Relaxed structures from a DFT study of CH3CH2C adsorbed on Al/Sc-terminated Al3Sc(111)

They can include metastable forms and reference structures, such as a clean host or a free molecule. Learned potentials proposed many of the starting structures, and made any amorphous part.

A slab (Al48C3H5Sc16), relaxed in rev-vdW-DF2 with the first 32 atoms held:
72
Lattice="11.5808 0 0 -5.7904 10.0292 0 0 0 25" pbc="T T F"
Sc 0 0 6
Al 2.895 0 6
Sc 5.79 0 6
Al 8.686 0 6
Al -1.448 2.507 6
Al 1.448 2.507 6
Al 4.343 2.507 6
Al 7.238 2.507 6
Sc -2.895 5.015 6
Al 0 5.015 6
Sc 2.895 5.015 6
Al 5.79 5.015 6
Al -4.343 7.522 6
Al -1.448 7.522 6
Al 1.448 7.522 6
Al 4.343 7.522 6
Al 1.448 0.836 8.364
Al 4.343 0.836 8.364
Al 7.238 0.836 8.364
Al 10.133 0.836 8.364
Sc 0 3.343 8.364
Al 2.895 3.343 8.364
Sc 5.79 3.343 8.364
Al 8.686 3.343 8.364
Al -1.448 5.85 8.364
Al 1.448 5.85 8.364
Al 4.343 5.85 8.364
Al 7.238 5.85 8.364
Sc -2.895 8.358 8.364
Al 0 8.358 8.364
Sc 2.895 8.358 8.364
Al 5.79 8.358 8.364
Sc 2.902 1.681 10.722
Sc -0.015 6.684 10.703
Sc 5.78 6.704 10.749
Al 4.305 9.179 10.746
Al 0.006 1.695 10.765
Al 5.797 1.704 10.774
Sc 8.691 1.662 10.751
Al -1.43 4.173 10.752
Al 1.407 4.157 10.775
Al 4.367 4.178 10.771
Al 7.203 4.164 10.779
Al -2.898 6.712 10.755
Al 2.878 6.726 10.771
Al -4.332 9.198 10.759
Al -1.494 9.175 10.78
Al 1.462 9.169 10.768
Sc -2.893 5.019 13.057
Sc 2.884 5.007 13.056
Al -4.242 7.528 13.143
Sc -0.019 10.028 13.06
Sc 5.717 9.994 13.128
Al -1.397 2.598 13.154
Al 0.001 5.001 13.245
Al 1.432 7.52 13.23
Al -2.898 10.007 13.25
Al 8.606 0.006 13.259
Al 1.434 2.524 13.262
Al 4.351 2.524 13.273
Al 7.215 2.507 13.276
Al 5.77 4.993 13.262
Al -1.458 7.53 13.256
Al 4.308 7.46 13.276
C 4.26 9.169 14.419
C 3.875 8.94 15.873
H 2.927 8.372 15.976
H 5.157 7.213 16.239
H 3.684 9.92 16.35
H 5.916 8.773 16.628
C 4.969 8.213 16.665
H 4.678 8.083 17.718

A slab (Al48C3H5Sc16), relaxed in rev-vdW-DF2 with the first 32 atoms held:
72
Lattice="11.5808 0 0 -5.7904 10.0292 0 0 0 25" pbc="T T F"
Sc 0 0 6
Al 2.895 0 6
Sc 5.79 0 6
Al 8.686 0 6
Al -1.448 2.507 6
Al 1.448 2.507 6
Al 4.343 2.507 6
Al 7.238 2.507 6
Sc -2.895 5.015 6
Al 0 5.015 6
Sc 2.895 5.015 6
Al 5.79 5.015 6
Al -4.343 7.522 6
Al -1.448 7.522 6
Al 1.448 7.522 6
Al 4.343 7.522 6
Al 1.448 0.836 8.364
Al 4.343 0.836 8.364
Al 7.238 0.836 8.364
Al 10.133 0.836 8.364
Sc 0 3.343 8.364
Al 2.895 3.343 8.364
Sc 5.79 3.343 8.364
Al 8.686 3.343 8.364
Al -1.448 5.85 8.364
Al 1.448 5.85 8.364
Al 4.343 5.85 8.364
Al 7.238 5.85 8.364
Sc -2.895 8.358 8.364
Al 0 8.358 8.364
Sc 2.895 8.358 8.364
Al 5.79 8.358 8.364
Sc 2.9 1.669 10.702
Al -1.435 4.168 10.745
Sc 5.794 6.684 10.703
Al 1.463 9.187 10.746
Al 0 1.698 10.758
Al 5.783 1.719 10.769
Sc 8.686 1.671 10.768
Al 1.408 4.178 10.803
Al 4.349 4.175 10.768
Al 7.194 4.162 10.768
Al -2.902 6.716 10.751
Sc -0.014 6.693 10.758
Al 2.876 6.721 10.803
Al -4.308 9.174 10.753
Al -1.476 9.186 10.75
Al 4.319 9.179 10.76
Sc 5.786 0.01 13.036
Sc 8.678 5.015 13.036
Sc -5.783 10.027 13.043
Sc 2.883 5.023 13.145
Al 1.447 2.44 13.165
Al 5.808 4.984 13.248
Al -4.317 7.538 13.244
Al -1.501 7.553 13.17
Al 4.401 7.559 13.168
Al -2.896 10 13.244
Al -1.398 2.546 13.259
Al 4.376 2.51 13.253
Al 7.218 2.52 13.28
Al 2.887 9.972 13.264
Al -0.069 5.02 13.415
Al 1.413 7.584 13.391
C 1.355 5.918 14.439
H 3.155 4.906 15.262
C 2.192 5.46 15.591
H 1.126 3.613 16.048
H 2.615 6.32 16.141
C 1.501 4.506 16.572
H 0.643 5.01 17.041
H 2.193 4.176 17.362

A slab (Al48C3H5Sc16), relaxed in rev-vdW-DF2 with the first 32 atoms held:
72
Lattice="11.5808 0 0 -5.7904 10.0292 0 0 0 25" pbc="T T F"
Sc 0 0 6
Al 2.895 0 6
Sc 5.79 0 6
Al 8.686 0 6
Al -1.448 2.507 6
Al 1.448 2.507 6
Al 4.343 2.507 6
Al 7.238 2.507 6
Sc -2.895 5.015 6
Al 0 5.015 6
Sc 2.895 5.015 6
Al 5.79 5.015 6
Al -4.343 7.522 6
Al -1.448 7.522 6
Al 1.448 7.522 6
Al 4.343 7.522 6
Al 1.448 0.836 8.364
Al 4.343 0.836 8.364
Al 7.238 0.836 8.364
Al 10.133 0.836 8.364
Sc 0 3.343 8.364
Al 2.895 3.343 8.364
Sc 5.79 3.343 8.364
Al 8.686 3.343 8.364
Al -1.448 5.85 8.364
Al 1.448 5.85 8.364
Al 4.343 5.85 8.364
Al 7.238 5.85 8.364
Sc -2.895 8.358 8.364
Al 0 8.358 8.364
Sc 2.895 8.358 8.364
Al 5.79 8.358 8.364
Sc 2.893 1.672 10.673
Sc 8.683 1.671 10.722
Sc -0.004 6.691 10.715
Sc 5.787 6.692 10.721
Al -0.011 1.684 10.76
Al 5.794 1.682 10.761
Al -1.415 4.16 10.794
Al 1.43 4.178 10.769
Al 4.35 4.178 10.766
Al 7.196 4.16 10.799
Al -2.899 6.736 10.796
Al 2.888 6.707 10.783
Al -4.335 9.187 10.766
Al -1.462 9.185 10.769
Al 1.469 9.179 10.774
Al 4.311 9.182 10.77
Al 1.268 2.591 13.097
Al 4.523 2.602 13.101
Sc -2.898 5.02 13.068
Sc 2.89 5.005 13.107
Al -2.905 9.865 13.135
Sc 0.013 10.02 13.08
Sc 5.763 10.018 13.076
Al 2.886 9.991 13.249
Al 7.263 2.506 13.292
Al 10.11 2.513 13.289
Al -0.022 5.03 13.266
Al 5.8 5.036 13.284
Al -1.442 7.512 13.286
Al 1.47 7.531 13.258
Al 4.31 7.527 13.262
Al 7.227 7.517 13.302
C 2.903 1.715 14.004
C 2.896 1.744 15.559
H 1.998 3.715 15.818
H 3.792 3.714 15.832
H 2.014 1.198 15.941
H 3.774 1.199 15.948
C 2.892 3.156 16.148
H 2.883 3.14 17.249

A slab (Al48C3H5Sc16), relaxed in rev-vdW-DF2 with the first 32 atoms held:
72
Lattice="11.5808 0 0 -5.7904 10.0292 0 0 0 25" pbc="T T F"
Sc 0 0 6
Al 2.895 0 6
Sc 5.79 0 6
Al 8.686 0 6
Al -1.448 2.507 6
Al 1.448 2.507 6
Al 4.343 2.507 6
Al 7.238 2.507 6
Sc -2.895 5.015 6
Al 0 5.015 6
Sc 2.895 5.015 6
Al 5.79 5.015 6
Al -4.343 7.522 6
Al -1.448 7.522 6
Al 1.448 7.522 6
Al 4.343 7.522 6
Al 1.448 0.836 8.364
Al 4.343 0.836 8.364
Al 7.238 0.836 8.364
Al 10.133 0.836 8.364
Sc 0 3.343 8.364
Al 2.895 3.343 8.364
Sc 5.79 3.343 8.364
Al 8.686 3.343 8.364
Al -1.448 5.85 8.364
Al 1.448 5.85 8.364
Al 4.343 5.85 8.364
Al 7.238 5.85 8.364
Sc -2.895 8.358 8.364
Al 0 8.358 8.364
Sc 2.895 8.358 8.364
Al 5.79 8.358 8.364
Sc 2.902 1.681 10.722
Sc -0.015 6.684 10.703
Sc 5.78 6.704 10.748
Al 4.306 9.178 10.746
Al 0.006 1.693 10.765
Al 5.796 1.704 10.774
Sc 8.691 1.661 10.752
Al -1.431 4.172 10.752
Al 1.406 4.157 10.775
Al 4.367 4.178 10.771
Al 7.203 4.164 10.779
Al -2.898 6.712 10.755
Al 2.878 6.725 10.771
Al -4.331 9.198 10.759
Al -1.493 9.176 10.78
Al 1.462 9.169 10.767
Sc -2.894 5.019 13.058
Sc 2.882 5.003 13.056
Al -4.241 7.529 13.144
Sc -0.016 10.027 13.06
Sc 5.716 9.993 13.129
Al -1.4 2.597 13.152
Al -0.001 5 13.245
Al 1.431 7.519 13.23
Al -2.898 10.007 13.25
Al 8.612 0.002 13.261
Al 1.433 2.523 13.261
Al 4.351 2.522 13.274
Al 7.216 2.508 13.274
Al 5.768 4.992 13.263
Al -1.457 7.53 13.256
Al 4.306 7.452 13.274
C 4.271 9.145 14.42
C 3.872 8.932 15.872
H 2.915 8.378 15.972
H 8.767 0.865 16.217
H 4.632 8.295 16.363
H 10.498 0.777 16.614
C 9.55 0.22 16.651
H 9.293 0.036 17.706

A slab (Al48C3H5Sc16), relaxed in rev-vdW-DF2 with the first 32 atoms held:
72
Lattice="11.5808 0 0 -5.7904 10.0292 0 0 0 25" pbc="T T F"
Sc 0 0 6
Al 2.895 0 6
Sc 5.79 0 6
Al 8.686 0 6
Al -1.448 2.507 6
Al 1.448 2.507 6
Al 4.343 2.507 6
Al 7.238 2.507 6
Sc -2.895 5.015 6
Al 0 5.015 6
Sc 2.895 5.015 6
Al 5.79 5.015 6
Al -4.343 7.522 6
Al -1.448 7.522 6
Al 1.448 7.522 6
Al 4.343 7.522 6
Al 1.448 0.836 8.364
Al 4.343 0.836 8.364
Al 7.238 0.836 8.364
Al 10.133 0.836 8.364
Sc 0 3.343 8.364
Al 2.895 3.343 8.364
Sc 5.79 3.343 8.364
Al 8.686 3.343 8.364
Al -1.448 5.85 8.364
Al 1.448 5.85 8.364
Al 4.343 5.85 8.364
Al 7.238 5.85 8.364
Sc -2.895 8.358 8.364
Al 0 8.358 8.364
Sc 2.895 8.358 8.364
Al 5.79 8.358 8.364
Sc 2.884 1.683 10.747
Al 5.787 1.696 10.749
Sc 8.671 1.671 10.699
Al 4.353 4.175 10.744
Sc 5.788 6.69 10.735
Al 1.463 9.188 10.745
Al -0.016 1.712 10.773
Al -1.431 4.153 10.768
Al 1.415 4.165 10.76
Al 7.19 4.161 10.778
Al -2.892 6.717 10.774
Sc -0.002 6.675 10.753
Al 2.893 6.709 10.752
Al -4.321 9.191 10.769
Al -1.482 9.178 10.772
Al 4.299 9.17 10.775
Sc 5.799 0.007 13.047
Al 4.46 2.515 13.123
Sc 2.885 5.013 13.119
Sc 8.672 5.014 13.055
Al 1.508 7.626 13.125
Sc 5.781 10.015 13.051
Al 10.103 2.493 13.217
Al 2.9 10.019 13.244
Al 1.403 2.421 13.348
Al 7.233 2.516 13.252
Al -0.09 5.016 13.342
Al 5.808 4.993 13.269
Al -4.329 7.536 13.284
Al -1.468 7.529 13.273
Al 4.337 7.55 13.282
Al -2.913 10.004 13.266
C 1.343 4.115 14.35
H 3.106 5.1 15.252
C 2.122 4.555 15.547
H 1.055 6.413 15.953
H 2.517 3.695 16.115
C 1.404 5.52 16.496
H 0.526 5.027 16.936
H 2.068 5.853 17.309
